Relaxed structures: PtSn with Ni on 2 of 10 Pt sites

The cell and atoms relaxed within their starting symmetry. The learned potential PET-MAD chose the sites of any additives.

The crystal (Ni2Pt8Sn10), relaxed in r2SCAN:
{"group": "P-1", "cell": {"a": 6.777, "b": 7.112, "c": 8.924, "alpha": 113.46, "beta": 93.44, "gamma": 90.04}, "sites": [["Ni", "2i", 0.4003, 0.6997, 0.3999], ["Pt", "1c", 0, 0.5, 0], ["Pt", "1d", 0.5, 0, 0], ["Pt", "2i", 0.1076, 0.795, 0.5939], ["Pt", "2i", 0.198, 0.1006, 0.2016], ["Pt", "2i", 0.3071, 0.3928, 0.7939], ["Sn", "2i", 0.0546, 0.8148, 0.301], ["Sn", "2i", 0.1527, 0.7815, 0.8971], ["Sn", "2i", 0.263, 0.4187, 0.4978], ["Sn", "2i", 0.3491, 0.3893, 0.1049], ["Sn", "2i", 0.4556, 0.0134, 0.6887]]}
